Relaxed structures from a DFT study of S at the coincidence interface of Mo(001) with TiN(001)

They can include metastable forms and reference structures, such as a clean host or a free molecule. Learned potentials proposed many of the starting structures, and made any amorphous part.

A periodic cell (Mo73N36STi36), relaxed in r2SCAN with the first 26 atoms held:
146
Lattice="6.3013 6.3013 0 -6.3013 6.3013 0 -0.3913 -0.3913 23.6406" pbc="T T T"
Ti 0.128 2.231 19.224
N -2.032 6.373 19.151
Ti 2.118 4.221 19.257
N -4.114 4.291 19.339
Ti 0.077 6.375 19.267
Ti -2.03 8.482 19.267
Ti 2.101 8.51 19.252
Ti 0.106 10.506 19.252
Ti -2.035 4.213 19.351
N 0.045 4.298 19.352
N 4.235 4.281 19.358
N 2.178 6.338 19.358
Ti -4.191 6.37 19.351
Ti 4.269 6.372 19.354
N 0.043 8.448 19.354
N -4.107 8.45 19.352
N 0.029 0.049 19.465
N -2.054 2.132 19.465
Mo -3.588 4.816 21.495
Mo -0.289 4.812 21.5
Mo 2.977 5.08 21.509
Mo -3.592 8.115 21.5
Mo -0.277 8.128 21.508
Mo -0.518 1.585 21.584
Mo 3.044 7.966 21.555
Mo -0.438 11.449 21.555
Mo 0.067 2.169 0.996
Mo -3.089 5.316 0.987
Mo 0.054 5.319 0.976
Mo 3.193 5.297 0.987
Mo -3.084 8.459 0.977
Mo 0.048 8.452 0.985
Mo 3.19 8.468 0.998
Mo 0.063 11.595 0.998
Mo -1.521 3.742 2.536
Mo 1.633 3.735 2.527
Mo -4.664 6.883 2.535
Mo -1.52 6.885 2.509
Mo 1.625 6.881 2.528
Mo -1.523 10.029 2.529
Mo 1.631 10.035 2.536
Mo 4.779 6.882 2.582
Mo 0.056 2.161 4.125
Mo 0.054 5.319 4.135
Mo -3.088 8.459 4.136
Mo 3.196 8.461 4.143
Mo 0.056 11.601 4.143
Mo -3.095 5.31 4.158
Mo 3.203 5.306 4.157
Mo 0.054 8.459 4.168
Mo -1.528 3.741 5.684
Mo 1.638 3.742 5.681
Mo -4.665 6.877 5.683
Mo -1.522 6.884 5.694
Mo 1.633 6.883 5.698
Mo 4.771 6.875 5.697
Mo -1.522 10.038 5.698
Mo 1.631 10.036 5.7
Mo 0.055 2.159 7.209
Mo -3.095 5.311 7.344
Mo 0.055 5.341 7.284
Mo 3.204 5.307 7.339
Mo -3.064 8.461 7.286
Mo 0.053 8.458 7.293
Mo 3.174 8.46 7.284
Mo 0.055 11.579 7.284
Mo -1.414 3.63 8.745
Mo 1.529 3.632 8.746
Mo -4.777 6.988 8.744
Mo 4.883 6.987 8.749
Mo -1.556 6.849 8.864
Mo 1.667 6.845 8.864
Mo -1.558 10.07 8.868
Mo 1.669 10.072 8.861
S 0.068 8.462 10.239
Mo 0.057 2.158 10.56
Mo 0.059 5.652 10.633
Mo -2.767 8.462 10.627
Mo 2.866 8.462 10.637
Mo 0.057 11.267 10.638
Mo -2.18 4.391 11.004
Mo 2.289 4.397 11.005
Mo -4.018 6.225 11.006
Mo 4.129 6.23 11.012
N 0.057 6.349 12.775
N -2.057 8.462 12.769
N 2.172 8.46 12.788
N 0.055 10.576 12.791
N 0.055 2.158 12.884
Ti 0.059 8.463 12.899
Ti 0.055 0.113 12.97
Ti -1.99 2.159 12.969
Ti 2.102 2.164 12.973
Ti -4.198 4.205 12.999
Ti 0.059 4.205 12.972
N -2.044 4.261 13.024
N 2.158 4.262 13.032
N -4.145 6.361 13.025
Ti -1.989 6.417 12.984
Ti 2.105 6.414 12.995
N 4.258 6.362 13.039
Ti -1.992 10.508 12.993
Ti -2.043 4.257 15.046
Ti -4.148 6.361 15.047
N -2.046 6.36 15.04
Ti 0.059 6.369 15.024
Ti -2.034 8.465 15.023
N 0.058 8.462 15.014
Ti 2.151 8.461 15.045
Ti 0.055 10.556 15.045
N -2.05 2.161 15.086
Ti 0.055 2.159 15.118
N -4.141 4.263 15.069
N 0.056 4.267 15.073
Ti 2.157 4.261 15.066
N 4.258 4.264 15.069
N -6.244 6.355 15.087
N 2.16 6.362 15.07
Ti 4.261 6.363 15.067
N -4.137 8.46 15.073
Ti 0.046 8.45 17.14
Ti 0.04 0.057 17.247
Ti -2.046 2.143 17.248
N 0.057 2.161 17.187
N -2.044 4.25 17.205
Ti -4.125 4.28 17.187
Ti 0.039 4.282 17.196
N 2.159 4.263 17.183
Ti 4.258 4.29 17.208
N -4.156 6.361 17.206
Ti -2.052 6.353 17.188
N 0.065 6.363 17.173
Ti 2.186 6.362 17.207
N 4.262 6.366 17.225
Ti -4.123 8.443 17.196
N -2.042 8.47 17.173
N 2.159 8.463 17.176
N 0.058 10.564 17.176
Mo -1.913 6.493 22.943
Mo 1.24 3.344 22.993
Mo -1.91 3.367 23.029
Mo -5.04 6.494 23.029
Mo 1.22 6.497 22.987
Mo -1.907 9.626 22.988
Mo 1.232 9.634 22.998
Mo 4.383 6.487 23.178

A periodic cell (Mo74N36STi36), relaxed in r2SCAN with the first 26 atoms held:
147
Lattice="6.3013 6.3013 0 -6.3013 6.3013 0 -0.3913 -0.3913 23.6406" pbc="T T T"
Ti 0.128 2.231 19.224
N -2.032 6.373 19.151
Ti 2.118 4.221 19.257
N -4.114 4.291 19.339
Ti 0.077 6.375 19.267
Ti -2.03 8.482 19.267
Ti 2.101 8.51 19.252
Ti 0.106 10.506 19.252
Ti -2.035 4.213 19.351
N 0.045 4.298 19.352
N 4.235 4.281 19.358
N 2.178 6.338 19.358
Ti -4.191 6.37 19.351
Ti 4.269 6.372 19.354
N 0.043 8.448 19.354
N -4.107 8.45 19.352
N 0.029 0.049 19.465
N -2.054 2.132 19.465
Mo -3.588 4.816 21.495
Mo -0.289 4.812 21.5
Mo 2.977 5.08 21.509
Mo -3.592 8.115 21.5
Mo -0.277 8.128 21.508
Mo -0.518 1.585 21.584
Mo 3.044 7.966 21.555
Mo -0.438 11.449 21.555
Mo 0.048 2.17 0.967
Mo -3.107 5.316 0.955
Mo 0.034 5.322 0.951
Mo 3.174 5.297 0.955
Mo -3.101 8.459 0.95
Mo 0.028 8.451 0.95
Mo 3.17 8.468 0.973
Mo 0.045 11.593 0.972
Mo -1.548 3.741 2.493
Mo 1.606 3.736 2.481
Mo -4.689 6.881 2.489
Mo -1.543 6.886 2.47
Mo 1.598 6.883 2.494
Mo 4.752 6.883 2.539
Mo -1.546 10.027 2.487
Mo 1.604 10.032 2.503
Mo 0.02 2.16 4.069
Mo -3.127 5.308 4.091
Mo 0.023 5.317 4.092
Mo 3.171 5.308 4.091
Mo -3.125 8.46 4.082
Mo 0.02 8.458 4.091
Mo 3.163 8.46 4.1
Mo 0.024 11.601 4.101
Mo -1.573 3.74 5.616
Mo 1.596 3.742 5.6
Mo -4.707 6.877 5.603
Mo -1.565 6.883 5.623
Mo 4.727 6.875 5.63
Mo -1.564 10.035 5.627
Mo 1.592 6.883 5.653
Mo 1.59 10.034 5.658
Mo -0.019 2.158 7.123
Mo -3.145 5.314 7.236
Mo -0.007 5.348 7.234
Mo 3.155 5.302 7.23
Mo -3.11 8.458 7.186
Mo 0.002 8.456 7.191
Mo 3.131 8.459 7.242
Mo -0.005 11.571 7.237
Mo 1.448 3.68 8.62
Mo -4.853 6.94 8.622
Mo -1.464 3.633 8.71
Mo 4.838 6.985 8.715
Mo -1.648 6.819 8.768
Mo 1.711 6.772 8.806
Mo -1.643 10.105 8.763
Mo 1.713 10.147 8.812
Mo 0.161 8.457 9.978
S 1.991 2.164 10.375
Mo -0.33 2.156 10.588
Mo 2.753 8.456 10.719
Mo 0.004 5.909 10.812
Mo -0.006 11.025 10.806
Mo -2.166 4.414 11.016
Mo 2.314 4.483 10.983
Mo -3.979 6.147 10.98
Mo 4.141 6.207 11.025
Mo -2.069 8.474 11.02
Ti 0.129 8.468 12.79
N 0.055 2.159 12.915
Ti 2.153 2.166 12.91
N 0.079 6.34 12.922
N 2.209 8.462 12.877
N 0.078 10.589 12.934
Ti 0.07 0.116 13
Ti -1.999 2.161 13.012
Ti -4.173 4.225 13.023
Ti 0.072 4.204 13.005
N 2.172 4.26 13.036
N -4.13 6.367 13.026
Ti -1.988 6.393 13.028
Ti 2.131 6.399 13.023
Ti -1.99 10.537 13.035
N -2.031 4.261 13.052
N 4.271 6.365 13.067
N -2.001 8.465 13.061
N 0.085 8.464 15.042
N -2.034 2.161 15.112
Ti 0.066 2.163 15.128
N -4.131 4.269 15.092
Ti -2.034 4.256 15.08
N 0.069 4.267 15.088
Ti 2.172 4.253 15.087
N -6.231 6.358 15.103
Ti -4.133 6.37 15.067
N -2.031 6.361 15.077
Ti 0.073 6.372 15.064
N 2.171 6.359 15.094
Ti 4.27 6.365 15.103
N -4.133 8.462 15.069
Ti -2.015 8.466 15.079
Ti 2.165 8.465 15.086
N -2.028 10.566 15.105
Ti 0.07 10.556 15.086
Ti 0.047 0.058 17.25
N 0.064 2.161 17.198
N -2.037 4.249 17.221
Ti -4.118 4.284 17.201
Ti 0.046 4.282 17.2
N 2.165 4.261 17.191
Ti 4.264 4.295 17.23
N -4.15 6.363 17.213
Ti -2.048 6.35 17.205
N 0.072 6.365 17.192
Ti 2.194 6.36 17.219
N 4.269 6.368 17.24
Ti -4.121 8.443 17.223
N -2.035 8.471 17.198
Ti 0.055 8.452 17.211
N 2.167 8.463 17.192
N 0.065 10.564 17.194
Ti -2.039 2.142 17.257
Mo -1.924 6.491 22.926
Mo 1.23 3.344 22.97
Mo -1.921 3.368 23.011
Mo -5.045 6.496 23.009
Mo 1.209 6.497 22.97
Mo -1.918 9.626 22.969
Mo 1.22 9.636 22.982
Mo 4.372 6.485 23.159

A periodic cell (Mo74N36STi36), relaxed in r2SCAN with the first 26 atoms held:
147
Lattice="6.3013 6.3013 0 -6.3013 6.3013 0 -0.3913 -0.3913 23.6406" pbc="T T T"
Ti 0.128 2.231 19.224
N -2.032 6.373 19.151
Ti 2.118 4.221 19.257
N -4.114 4.291 19.339
Ti 0.077 6.375 19.267
Ti -2.03 8.482 19.267
Ti 2.101 8.51 19.252
Ti 0.106 10.506 19.252
Ti -2.035 4.213 19.351
N 0.045 4.298 19.352
N 4.235 4.281 19.358
N 2.178 6.338 19.358
Ti -4.191 6.37 19.351
Ti 4.269 6.372 19.354
N 0.043 8.448 19.354
N -4.107 8.45 19.352
N 0.029 0.049 19.465
N -2.054 2.132 19.465
Mo -3.588 4.816 21.495
Mo -0.289 4.812 21.5
Mo 2.977 5.08 21.509
Mo -3.592 8.115 21.5
Mo -0.277 8.128 21.508
Mo -0.518 1.585 21.584
Mo 3.044 7.966 21.555
Mo -0.438 11.449 21.555
Mo 0.069 2.191 0.967
Mo -3.086 5.336 0.954
Mo 0.053 5.34 0.952
Mo 3.192 5.314 0.956
Mo -3.082 8.478 0.953
Mo 0.048 8.47 0.952
Mo 3.189 8.488 0.972
Mo 0.066 11.613 0.971
Mo -1.519 3.768 2.493
Mo 1.632 3.762 2.484
Mo -4.66 6.91 2.489
Mo -1.516 6.911 2.477
Mo 1.624 6.909 2.494
Mo 4.779 6.909 2.535
Mo -1.52 10.052 2.488
Mo 1.631 10.059 2.496
Mo 0.057 2.197 4.07
Mo -3.092 5.342 4.092
Mo 3.203 5.339 4.091
Mo 0.056 5.351 4.092
Mo -3.088 8.491 4.095
Mo 0.054 8.49 4.093
Mo 3.198 8.492 4.101
Mo 0.057 11.637 4.089
Mo -1.527 3.785 5.617
Mo 1.64 3.786 5.614
Mo -4.664 6.919 5.603
Mo 4.774 6.918 5.618
Mo -1.519 10.08 5.628
Mo 1.631 10.078 5.63
Mo -1.519 6.924 5.653
Mo 1.634 6.923 5.654
Mo 0.057 2.234 7.122
Mo -3.097 5.362 7.237
Mo 0.057 5.386 7.243
Mo 3.212 5.357 7.228
Mo -3.053 8.521 7.237
Mo 0.055 8.511 7.194
Mo 3.169 8.521 7.234
Mo 0.058 11.627 7.186
Mo -4.723 7.07 8.621
Mo 4.839 7.071 8.626
Mo -1.417 3.679 8.71
Mo 1.533 3.68 8.709
Mo -1.628 6.81 8.817
Mo 1.75 6.802 8.809
Mo -1.584 10.163 8.767
Mo 1.701 10.164 8.766
Mo 0.07 8.351 9.98
S 0.057 0.213 10.37
Mo 0.058 2.536 10.587
Mo 0.061 5.753 10.698
Mo -2.51 8.543 10.799
Mo 2.61 8.522 10.816
Mo -2.204 4.376 11.015
Mo 2.315 4.38 11.017
Mo -3.928 6.199 10.981
Mo 4.04 6.203 10.991
Mo 0.052 10.584 11.03
Ti 0.06 8.399 12.802
Ti 0.056 0.061 12.904
N 0.056 2.159 12.913
N 0.059 6.311 12.856
N -2.067 8.443 12.918
N 2.184 8.441 12.938
Ti -1.986 2.148 13.004
Ti 2.101 2.15 13.005
Ti -4.173 4.207 13.039
Ti 0.059 4.216 13.013
N -4.147 6.348 13.026
N 4.263 6.349 13.04
Ti -2.002 6.392 13.009
Ti 2.119 6.39 13.022
Ti -2.015 10.513 13.036
N -2.041 4.25 13.051
N 2.157 4.252 13.06
N 0.057 10.526 13.076
N 0.059 8.438 15.042
N -2.048 2.148 15.102
Ti 0.058 2.15 15.128
N -4.14 4.249 15.106
Ti -2.041 4.248 15.08
N 0.057 4.252 15.098
Ti 2.156 4.251 15.099
Ti -4.155 6.349 15.066
N -6.244 6.353 15.082
N -2.05 6.351 15.063
Ti 0.06 6.353 15.061
N 2.166 6.353 15.094
Ti 4.269 6.351 15.089
N -4.138 8.449 15.088
Ti 2.149 8.45 15.087
Ti -2.034 8.453 15.061
Ti 0.057 10.541 15.1
N -2.043 10.551 15.106
Ti -2.046 2.135 17.249
N 0.057 2.152 17.198
N -2.044 4.243 17.222
Ti -4.122 4.278 17.213
Ti 0.036 4.275 17.208
N 2.158 4.256 17.199
Ti 4.259 4.289 17.23
Ti -2.052 6.346 17.198
N -4.157 6.356 17.213
N 0.065 6.358 17.19
Ti 2.189 6.356 17.22
N 4.265 6.361 17.233
Ti -4.124 8.434 17.199
Ti 0.045 8.44 17.209
N -2.041 8.465 17.191
N 2.16 8.456 17.193
N 0.058 10.559 17.201
Ti 0.038 0.055 17.273
Mo -1.914 6.502 22.928
Mo -1.91 3.378 23.009
Mo 1.243 3.355 22.971
Mo -5.036 6.505 23.009
Mo 1.221 6.506 22.971
Mo -1.906 9.635 22.971
Mo 1.231 9.644 22.982
Mo 4.383 6.495 23.157

A periodic cell (Mo73N36STi36), relaxed in r2SCAN with the first 26 atoms held:
146
Lattice="6.3013 6.3013 0 -6.3013 6.3013 0 -0.3913 -0.3913 23.6406" pbc="T T T"
Ti 0.128 2.231 19.224
N -2.032 6.373 19.151
Ti 2.118 4.221 19.257
N -4.114 4.291 19.339
Ti 0.077 6.375 19.267
Ti -2.03 8.482 19.267
Ti 2.101 8.51 19.252
Ti 0.106 10.506 19.252
Ti -2.035 4.213 19.351
N 0.045 4.298 19.352
N 4.235 4.281 19.358
N 2.178 6.338 19.358
Ti -4.191 6.37 19.351
Ti 4.269 6.372 19.354
N 0.043 8.448 19.354
N -4.107 8.45 19.352
N 0.029 0.049 19.465
N -2.054 2.132 19.465
Mo -3.588 4.816 21.495
Mo -0.289 4.812 21.5
Mo 2.977 5.08 21.509
Mo -3.592 8.115 21.5
Mo -0.277 8.128 21.508
Mo -0.518 1.585 21.584
Mo 3.044 7.966 21.555
Mo -0.438 11.449 21.555
Mo 0.068 2.137 0.99
Mo -3.089 5.284 0.979
Mo 0.054 5.29 0.976
Mo 3.194 5.263 0.98
Mo -3.08 8.424 0.977
Mo 0.046 8.418 0.975
Mo 3.186 8.435 0.998
Mo 0.063 11.56 0.996
Mo -1.524 3.697 2.527
Mo 1.633 3.689 2.519
Mo -4.663 6.835 2.528
Mo -1.518 6.839 2.518
Mo 1.623 6.836 2.534
Mo -1.523 9.981 2.533
Mo 1.627 9.987 2.542
Mo 4.779 6.835 2.576
Mo 0.056 2.099 4.108
Mo -3.098 5.248 4.133
Mo 3.203 5.246 4.134
Mo 0.053 5.256 4.138
Mo -3.086 8.399 4.138
Mo 3.193 8.399 4.146
Mo 0.053 11.537 4.139
Mo 0.052 8.397 4.15
Mo -1.535 3.662 5.657
Mo 1.644 3.663 5.654
Mo -4.663 6.799 5.665
Mo -1.524 6.808 5.713
Mo 1.631 6.807 5.715
Mo 4.765 6.798 5.682
Mo -1.52 9.965 5.715
Mo 1.627 9.962 5.717
Mo 0.054 2.053 7.159
Mo 0.053 5.247 7.243
Mo -3.095 5.235 7.285
Mo 3.201 5.233 7.283
Mo -3.037 8.37 7.304
Mo 0.051 8.368 7.296
Mo 3.143 8.37 7.302
Mo 0.054 11.489 7.287
Mo -1.418 3.495 8.696
Mo 1.526 3.496 8.697
Mo -4.774 6.919 8.733
Mo 4.883 6.922 8.739
Mo -1.587 6.63 8.949
Mo 1.694 6.629 8.944
Mo -1.594 10.047 8.918
Mo 1.7 10.045 8.914
Mo 0.052 8.358 9.997
S 0.055 4.957 10.149
Mo 0.052 1.927 10.584
Mo -2.754 8.454 10.618
Mo 2.85 8.454 10.634
Mo 0.057 11.219 10.633
Mo -2.162 4.402 10.979
Mo 2.272 4.41 10.98
Mo -3.998 6.215 11.013
Mo 4.109 6.222 11.019
Ti 0.061 8.513 12.713
N -2.072 8.49 12.827
N 2.189 8.489 12.844
N 0.056 10.604 12.844
N 0.055 2.181 12.883
Ti 0.061 4.321 12.875
Ti 0.056 0.109 12.975
Ti -1.979 2.183 12.974
Ti 2.093 2.186 12.976
Ti -4.181 4.216 12.989
N -2.026 4.3 13.001
N 2.143 4.299 13.008
N -4.141 6.379 13.027
N 0.06 6.423 12.958
N 4.257 6.38 13.04
Ti -1.953 6.459 12.998
Ti 2.075 6.457 13.009
Ti -2.007 10.518 12.983
Ti -2.024 4.285 15.028
N 0.057 4.289 15.046
Ti 2.141 4.286 15.047
Ti -4.151 6.377 15.047
N -2.043 6.386 15.043
Ti -2.028 8.486 15.042
N 0.06 8.492 15.023
N 0.058 0.073 15.088
N -2.048 2.182 15.079
Ti 0.058 2.186 15.108
N 2.166 2.181 15.065
N -4.133 4.282 15.065
N 4.252 4.282 15.065
Ti 0.063 6.408 15.094
N 2.161 6.388 15.073
Ti 4.265 6.38 15.066
Ti 2.144 8.485 15.065
Ti 0.057 10.568 15.068
Ti 0.04 0.067 17.245
Ti -2.042 2.155 17.239
N 0.057 2.171 17.183
Ti -4.123 4.29 17.185
N -2.042 4.26 17.197
Ti 0.039 4.287 17.211
N 2.157 4.273 17.175
Ti 4.258 4.299 17.201
N -4.155 6.371 17.207
Ti -2.049 6.363 17.189
N 0.065 6.375 17.197
Ti 2.186 6.372 17.204
N 4.263 6.377 17.227
Ti -4.127 8.456 17.191
N -2.042 8.482 17.18
Ti 0.045 8.466 17.194
N 2.162 8.475 17.183
N 0.059 10.576 17.18
Mo -1.912 6.474 22.949
Mo 1.24 3.327 22.99
Mo -1.909 3.352 23.028
Mo -5.038 6.479 23.027
Mo 1.221 6.48 22.99
Mo -1.907 9.61 22.99
Mo 1.233 9.617 23.001
Mo 4.382 6.47 23.176

A periodic cell (Mo73N36STi36), relaxed in r2SCAN with the first 26 atoms held:
146
Lattice="6.3013 6.3013 0 -6.3013 6.3013 0 -0.3913 -0.3913 23.6406" pbc="T T T"
Ti 0.128 2.231 19.224
N -2.032 6.373 19.151
Ti 2.118 4.221 19.257
N -4.114 4.291 19.339
Ti 0.077 6.375 19.267
Ti -2.03 8.482 19.267
Ti 2.101 8.51 19.252
Ti 0.106 10.506 19.252
Ti -2.035 4.213 19.351
N 0.045 4.298 19.352
N 4.235 4.281 19.358
N 2.178 6.338 19.358
Ti -4.191 6.37 19.351
Ti 4.269 6.372 19.354
N 0.043 8.448 19.354
N -4.107 8.45 19.352
N 0.029 0.049 19.465
N -2.054 2.132 19.465
Mo -3.588 4.816 21.495
Mo -0.289 4.812 21.5
Mo 2.977 5.08 21.509
Mo -3.592 8.115 21.5
Mo -0.277 8.128 21.508
Mo -0.518 1.585 21.584
Mo 3.044 7.966 21.555
Mo -0.438 11.449 21.555
Mo 0.103 2.171 0.988
Mo -3.054 5.318 0.978
Mo 0.089 5.323 0.977
Mo 3.228 5.296 0.982
Mo -3.046 8.458 0.975
Mo 0.083 8.454 0.978
Mo 3.222 8.47 0.999
Mo 0.098 11.595 0.997
Mo -1.472 3.745 2.527
Mo 1.681 3.736 2.521
Mo -4.615 6.883 2.528
Mo -1.471 6.887 2.516
Mo 1.671 6.884 2.534
Mo -1.472 10.029 2.534
Mo 1.678 10.034 2.545
Mo 4.829 6.883 2.575
Mo 0.12 2.161 4.107
Mo -3.033 5.311 4.134
Mo 0.117 5.322 4.138
Mo 3.266 5.308 4.134
Mo -3.023 8.461 4.131
Mo 3.259 8.462 4.147
Mo 0.118 11.6 4.147
Mo 0.116 8.46 4.153
Mo 1.717 3.748 5.664
Mo -1.446 3.75 5.657
Mo -4.586 6.875 5.666
Mo -1.448 6.887 5.713
Mo 1.711 6.884 5.715
Mo 4.854 6.87 5.674
Mo -1.449 10.037 5.716
Mo 1.708 10.038 5.718
Mo 0.163 2.163 7.159
Mo 3.27 8.461 7.24
Mo -3.018 5.31 7.284
Mo 3.281 5.311 7.281
Mo 0.146 5.373 7.304
Mo -2.972 8.462 7.286
Mo 0.144 8.461 7.299
Mo 0.147 11.553 7.303
Mo -1.278 3.632 8.697
Mo 1.596 3.635 8.736
Mo -4.704 6.989 8.734
Mo 5.023 6.992 8.702
Mo -1.529 6.817 8.92
Mo 1.894 6.818 8.943
Mo -1.532 10.109 8.921
Mo 1.895 10.108 8.946
Mo 0.168 8.464 9.991
S 3.561 8.461 10.152
Mo 0.285 2.158 10.586
Mo 0.071 5.67 10.635
Mo -2.707 8.464 10.633
Mo 0.063 11.267 10.621
Mo -2.186 4.374 10.98
Mo 2.298 4.413 11.014
Mo -4.005 6.208 11.012
Mo 4.114 6.247 10.988
Ti 0.01 8.462 12.705
N 0.03 6.333 12.829
N -2.084 8.462 12.826
N 0.027 10.592 12.845
Ti -2.105 2.16 12.869
N 0.031 2.158 12.884
Ti 0.033 0.123 12.975
Ti 2.106 2.163 12.978
Ti -4.24 4.174 13.008
N -2.081 4.245 13.002
Ti 0.036 4.195 12.978
N 2.141 4.265 13.036
N -4.162 6.358 13.027
Ti -1.998 6.399 12.976
Ti 2.065 6.448 13.009
N 4.222 6.378 13.013
N 2.1 8.459 12.973
Ti -1.998 10.528 12.984
Ti -2.069 4.24 15.028
Ti -4.164 6.364 15.046
N -2.063 6.352 15.036
Ti 0.038 6.376 15.041
Ti 4.235 6.38 15.048
Ti -2.047 8.466 15.043
N 0.03 8.464 15.023
N 0.035 0.054 15.079
N -2.071 2.16 15.058
Ti 0.032 2.162 15.106
N 2.146 2.159 15.075
N -4.167 4.263 15.072
N 0.034 4.268 15.067
Ti 2.139 4.255 15.064
N 4.241 4.272 15.065
N 2.136 6.364 15.073
Ti 2.112 8.465 15.114
Ti 0.035 10.548 15.066
Ti 0.028 0.061 17.238
N 0.045 2.161 17.184
N -2.055 4.248 17.198
Ti -4.135 4.281 17.187
Ti 0.025 4.278 17.191
N 2.148 4.263 17.185
Ti 4.249 4.291 17.202
N -4.165 6.361 17.207
Ti -2.061 6.354 17.187
N 0.054 6.363 17.179
Ti 2.176 6.363 17.204
N 4.252 6.369 17.217
Ti -4.133 8.441 17.197
Ti 0.028 8.45 17.193
N -2.053 8.47 17.177
N 2.149 8.463 17.2
N 0.047 10.565 17.183
Ti -2.05 2.143 17.263
Mo -1.894 6.493 22.949
Mo 1.261 3.348 22.991
Mo -1.892 3.368 23.026
Mo -5.022 6.495 23.025
Mo 1.237 6.499 22.992
Mo -1.888 9.628 22.993
Mo 1.251 9.634 23.004
Mo 4.399 6.488 23.176

A periodic cell (Mo74N36STi36), relaxed in r2SCAN with the first 26 atoms held:
147
Lattice="6.3013 6.3013 0 -6.3013 6.3013 0 -0.3913 -0.3913 23.6406" pbc="T T T"
Ti 0.128 2.231 19.224
N -2.032 6.373 19.151
Ti 2.118 4.221 19.257
N -4.114 4.291 19.339
Ti 0.077 6.375 19.267
Ti -2.03 8.482 19.267
Ti 2.101 8.51 19.252
Ti 0.106 10.506 19.252
Ti -2.035 4.213 19.351
N 0.045 4.298 19.352
N 4.235 4.281 19.358
N 2.178 6.338 19.358
Ti -4.191 6.37 19.351
Ti 4.269 6.372 19.354
N 0.043 8.448 19.354
N -4.107 8.45 19.352
N 0.029 0.049 19.465
N -2.054 2.132 19.465
Mo -3.588 4.816 21.495
Mo -0.289 4.812 21.5
Mo 2.977 5.08 21.509
Mo -3.592 8.115 21.5
Mo -0.277 8.128 21.508
Mo -0.518 1.585 21.584
Mo 3.044 7.966 21.555
Mo -0.438 11.449 21.555
Mo -3.07 5.335 0.938
Mo 0.069 5.337 0.939
Mo 3.206 5.308 0.943
Mo -3.066 8.472 0.941
Mo 0.062 8.466 0.94
Mo 0.084 2.187 0.954
Mo 3.204 8.485 0.953
Mo 0.081 11.608 0.953
Mo -1.496 3.768 2.476
Mo 1.655 3.757 2.47
Mo -4.637 6.908 2.476
Mo -1.494 6.91 2.459
Mo 1.645 6.904 2.477
Mo 4.802 6.905 2.512
Mo -1.5 10.049 2.477
Mo 1.653 10.057 2.468
Mo 0.089 2.193 4.058
Mo -3.061 5.343 4.056
Mo 0.083 5.347 4.068
Mo 3.227 5.329 4.063
Mo -3.057 8.486 4.07
Mo 0.082 8.485 4.078
Mo 3.23 8.484 4.053
Mo 0.08 11.634 4.052
Mo -1.478 3.782 5.591
Mo 1.672 3.775 5.599
Mo -4.624 6.925 5.591
Mo -1.48 6.923 5.625
Mo 1.666 6.919 5.623
Mo 4.814 6.916 5.579
Mo -1.485 10.069 5.622
Mo 1.675 10.078 5.57
Mo 0.106 2.209 7.122
Mo 3.231 8.493 7.136
Mo 0.091 11.634 7.137
Mo 3.244 5.342 7.173
Mo -3.026 5.374 7.155
Mo 0.098 5.384 7.222
Mo -3.019 8.499 7.222
Mo 0.097 8.5 7.212
Mo 4.895 6.996 8.607
Mo 1.793 10.198 8.56
Mo 1.548 3.649 8.702
Mo -1.343 3.705 8.665
Mo -4.701 7.06 8.663
Mo 1.743 6.782 8.774
Mo -1.617 10.144 8.774
Mo -1.564 6.843 8.85
Mo 0.133 8.529 9.971
Mo 3.21 8.384 10.129
Mo -0.022 11.61 10.134
Mo 0.131 2.231 10.534
Mo 0.079 5.753 10.684
Mo -2.656 8.481 10.682
S 1.659 10.06 10.921
Mo -2.124 4.426 11.006
Mo 2.248 4.353 11.032
Mo 4.085 6.188 11.029
Mo -3.98 6.281 11.005
Ti 0.051 8.454 12.646
Ti 0.045 0.06 12.943
Ti -2.044 2.149 12.944
N 0.033 2.136 12.901
N 0.057 6.352 12.853
N -2.052 8.461 12.851
Ti 2.087 2.144 12.99
Ti 0.041 4.19 12.99
N -2.053 4.252 13.039
N -4.153 6.353 13.039
Ti -1.997 6.407 13.021
Ti 2.106 6.446 13.026
N 4.248 6.351 13.04
Ti -1.959 10.51 13.025
Ti -4.189 4.215 13.142
N 2.146 4.249 13.055
N 2.138 8.438 13.121
N 0.033 10.543 13.12
N 0.046 0.053 15.098
N -2.05 2.15 15.098
Ti 0.049 2.153 15.134
Ti -2.04 4.238 15.073
Ti 2.142 4.245 15.076
N 0.049 4.262 15.085
N 4.249 4.259 15.096
Ti -4.168 6.364 15.073
N -2.054 6.351 15.06
Ti 0.055 6.377 15.065
N 2.156 6.353 15.096
Ti 4.262 6.364 15.073
N 0.043 8.448 15.091
N -4.142 8.454 15.084
Ti -2.027 8.46 15.064
N -4.148 4.257 15.174
Ti 2.129 8.453 15.153
Ti 0.047 10.533 15.153
N 0.053 2.157 17.197
N -2.043 4.245 17.224
Ti -4.124 4.281 17.224
Ti 0.035 4.278 17.205
N 2.153 4.257 17.192
Ti 4.249 4.287 17.227
N -4.16 6.362 17.223
Ti -2.055 6.351 17.192
N 0.062 6.358 17.193
Ti 2.184 6.353 17.227
N 4.26 6.364 17.235
Ti -4.128 8.44 17.204
Ti 0.033 8.438 17.226
N -2.048 8.467 17.192
N 2.156 8.455 17.229
N 0.05 10.56 17.229
Ti 0.034 0.061 17.268
Ti -2.043 2.137 17.267
Mo -1.904 6.502 22.919
Mo -1.902 3.377 23.001
Mo 1.251 3.354 22.966
Mo -5.029 6.504 23.001
Mo 1.227 6.505 22.966
Mo -1.899 9.633 22.966
Mo 1.238 9.643 22.972
Mo 4.389 6.493 23.147
